Relaxed point defects in LaBa4In4Bi5 (P4nc)

Each is one defect in a periodic cell, named by the atoms that it adds and removes. Nearby atoms may have rearranged, and its site needn't be the most stable one. Unless it was free, the lattice is the bulk crystal's, which may come from another functional.

One Ba vacancy (Ba15Bi20In16La4), relaxed in r2SCAN+rVV10:
55
Lattice="0 10.5299 -8.8734 10.5299 0 -8.8734 0 -10.5299 -8.8734" pbc="T T T"
In 8.665 -0.793 -20.766
In 9.715 1.961 -20.73
Ba 8.583 -4.219 -19.313
Ba 4.233 -1.978 -19.307
Ba 6.325 1.982 -19.296
Ba 8.549 6.36 -19.321
La 0.047 0.012 -17.773
Bi 3.199 1.114 -17.787
Bi 7.418 -1.172 -17.73
Bi 9.329 3.176 -17.676
Bi 9.468 -7.386 -17.463
In 6.926 4.386 -16.382
In 7.096 -6.076 -16.324
In 3.425 -4.467 -16.323
In 6.139 -3.305 -16.194
In 6.064 7.198 -16.229
In 4.128 3.223 -15.993
Ba 7.246 -9.46 -14.862
Ba 9.586 -3.465 -14.885
Ba 3.313 -1.051 -14.892
Ba 7.243 1.071 -14.878
Ba 9.456 7.246 -14.878
Bi 10.521 -0.05 -14.512
Bi 0.041 0.115 -14.473
La 5.257 -5.244 -13.359
La 5.291 5.262 -13.371
Bi 2.12 -4.111 -13.271
Bi 6.489 -2.129 -13.255
Bi 8.406 4.092 -13.292
Bi 2.159 6.415 -13.253
Bi 6.431 8.415 -13.256
Bi 4.092 -8.403 -13.223
Bi 8.321 -6.445 -13.23
Bi 4.178 2.088 -13.155
In 1.854 0.825 -11.95
In 0.839 -1.91 -11.853
In 8.737 -0.735 -11.916
In 9.666 2.084 -11.582
Ba 1.963 4.179 -10.507
Ba 4.225 -1.937 -10.44
Ba 1.984 -6.342 -10.347
Ba 6.346 1.966 -10.332
Bi 5.258 -5.24 -10.047
Bi 5.273 5.258 -10.047
La 0.001 0.026 -8.971
Bi 1.194 -3.095 -8.861
Bi 7.422 -1.182 -8.818
Bi 3.133 1.179 -8.846
Bi 1.17 7.37 -8.814
In 3.342 -4.487 -7.386
In 4.409 3.29 -7.285
Ba 3.294 -1.065 -6.007
Ba 1.025 3.287 -5.974
In 1.778 0.83 -3.062
In 0.878 -1.952 -2.901

One La vacancy (Ba16Bi20In16La3), relaxed in r2SCAN+rVV10:
55
Lattice="0 10.5299 -8.8734 10.5299 0 -8.8734 0 -10.5299 -8.8734" pbc="T T T"
In 8.602 -0.832 -20.558
In 9.698 1.927 -20.558
Ba 8.56 -4.266 -19.317
Ba 4.191 -1.983 -19.313
Ba 6.264 1.969 -19.317
Ba 8.547 6.338 -19.313
Bi 9.409 -7.499 -17.655
Bi 7.388 -1.138 -17.708
Bi 3.032 1.12 -17.655
Bi 9.392 3.141 -17.708
Bi 0 -0.001 -16.992
In 6.053 -3.39 -16.306
In 7.14 4.476 -16.306
In 7.227 -6.093 -16.247
In 3.303 -4.438 -16.247
In 4.437 3.303 -16.247
In 6.093 7.226 -16.247
Ba 7.324 -9.475 -14.821
Ba 9.452 -3.283 -14.848
Ba 3.206 -1.056 -14.821
Ba 7.248 1.077 -14.848
Ba 1.056 3.206 -14.821
Ba 9.474 7.323 -14.821
La 5.265 -5.265 -13.378
La 5.265 5.264 -13.378
Bi 4.114 -8.421 -13.324
Bi 8.437 -6.443 -13.261
Bi 2.093 -4.088 -13.261
Bi 6.416 -2.11 -13.324
Bi 4.087 2.093 -13.261
Bi 8.42 4.114 -13.324
Bi 2.11 6.415 -13.324
Bi 6.443 8.436 -13.261
In 8.621 -0.792 -11.786
In 9.738 1.908 -11.786
In 0.832 -1.928 -11.685
In 1.928 0.831 -11.685
Ba 1.982 -6.339 -10.439
Ba 4.266 -1.97 -10.444
Ba 6.339 1.982 -10.439
Ba 1.969 4.265 -10.444
Bi 5.265 -5.265 -10.072
Bi 5.265 5.264 -10.072
Bi 1.137 -3.142 -8.835
Bi 7.498 -1.121 -8.781
La 0 -0.001 -8.82
Bi 3.142 1.137 -8.835
Bi 1.121 7.498 -8.781
In 3.39 -4.477 -7.433
In 4.476 3.389 -7.433
Ba 3.282 -1.078 -5.975
Ba 1.077 3.282 -5.975
Bi 0 -0.001 -5.637
In 0.791 -1.909 -2.913
In 1.909 0.791 -2.913

One In vacancy (Ba16Bi20In15La4), relaxed in r2SCAN+rVV10:
55
Lattice="0 10.5299 -8.8734 10.5299 0 -8.8734 0 -10.5299 -8.8734" pbc="T T T"
In 8.608 -0.81 -20.684
In 9.735 1.905 -20.681
Ba 4.108 -1.957 -19.381
Ba 8.621 6.289 -19.368
Ba 8.57 -4.207 -19.324
Ba 6.34 1.969 -19.32
La 0.075 0.014 -17.756
La 10.524 -0.041 -17.77
Bi 7.377 -1.175 -17.711
Bi 3.192 1.174 -17.704
Bi 9.381 3.121 -17.691
Bi 9.392 -7.348 -17.595
In 7.066 -6.062 -16.335
In 3.29 -4.454 -16.254
In 4.464 3.403 -16.302
In 7.18 4.465 -16.277
In 6.033 7.152 -16.339
In 6.034 -3.324 -16.239
Ba 7.235 -9.465 -14.9
Ba 9.531 -3.37 -14.917
Ba 3.312 -1.068 -14.86
Ba 7.214 1.085 -14.924
Ba 9.469 7.231 -14.902
Ba 1.143 3.277 -14.795
Bi 0.016 -0.007 -14.469
Bi 10.492 -0.086 -14.416
La 5.293 -5.282 -13.36
Bi 8.427 -6.472 -13.313
Bi 8.354 4.109 -13.265
La 5.227 5.284 -13.343
Bi 6.45 8.43 -13.298
Bi 4.035 -8.398 -13.202
Bi 2.136 -4.121 -13.239
Bi 6.513 -2.166 -13.226
Bi 4.154 2.087 -13.241
Bi 2.142 6.516 -13.191
In 0.811 -1.889 -11.876
In 8.599 -0.572 -11.918
In 1.94 0.815 -11.801
In 9.767 2.137 -11.636
Ba 2.048 -6.342 -10.399
Ba 4.21 -1.987 -10.429
Ba 6.292 2.017 -10.382
Ba 1.998 4.201 -10.433
Bi 5.335 -5.263 -10.056
Bi 5.265 5.304 -10.03
Bi 1.206 -3.162 -8.856
Bi 7.49 -1.212 -8.911
Bi 1.16 7.4 -8.886
Bi 3.144 1.139 -8.788
In 4.375 3.319 -7.256
In 3.235 -4.459 -7.166
Ba 3.289 -1.055 -5.974
Ba 0.986 3.26 -5.941
In 1.737 0.562 -3.056

One Bi vacancy (Ba16Bi19In16La4), relaxed in r2SCAN+rVV10:
55
Lattice="0 10.5299 -8.8734 10.5299 0 -8.8734 0 -10.5299 -8.8734" pbc="T T T"
Bi 10.521 -0.04 -23.296
In 9.701 1.929 -20.706
In 8.515 -0.774 -20.62
Ba 8.495 -4.211 -19.388
Ba 4.21 -1.972 -19.291
Ba 6.312 2 -19.271
Ba 8.524 6.34 -19.318
La 10.477 0.149 -17.826
Bi 9.42 -7.318 -17.692
Bi 9.362 3.205 -17.694
Bi 7.459 -1.221 -17.643
Bi 3.163 1.167 -17.646
In 5.874 7.122 -16.363
In 7.156 -6.098 -16.267
In 6.026 -3.403 -16.291
In 4.325 3.597 -16.34
In 3.288 -4.466 -16.219
In 7.132 4.455 -16.224
Ba 9.432 -3.305 -14.895
Ba 3.286 -1.065 -14.859
Ba 7.219 1.067 -14.862
Ba 9.388 7.23 -14.927
Ba 7.229 -9.457 -14.837
Ba 1.064 3.272 -14.838
La 5.255 -5.242 -13.373
La 5.243 5.267 -13.394
Bi 8.398 -6.404 -13.281
Bi 6.439 -2.112 -13.266
Bi 4.095 2.121 -13.296
Bi 8.408 4.085 -13.273
Bi 2.111 6.433 -13.301
Bi 6.423 8.404 -13.262
Bi 4.1 -8.376 -13.228
Bi 2.083 -4.078 -13.208
In 0.728 -1.82 -11.881
In 8.599 -0.808 -11.77
In 1.931 0.861 -11.786
In 9.734 1.901 -11.81
Ba 4.151 -1.98 -10.484
Ba 1.994 -6.363 -10.444
Ba 6.32 1.976 -10.442
Ba 1.966 4.227 -10.439
Bi 5.244 -5.244 -10.068
Bi 5.247 5.262 -10.051
La 10.529 -0.015 -8.908
Bi 7.355 -1.16 -8.795
Bi 3.133 1.127 -8.828
Bi 1.148 7.397 -8.845
In 2.95 -4.226 -7.562
In 4.431 3.346 -7.388
Ba 1.055 3.282 -5.966
Ba 3.343 -1.002 -5.909
Bi 0.014 -0.045 -5.678
In 0.798 -1.896 -2.99
In 1.941 0.803 -2.882
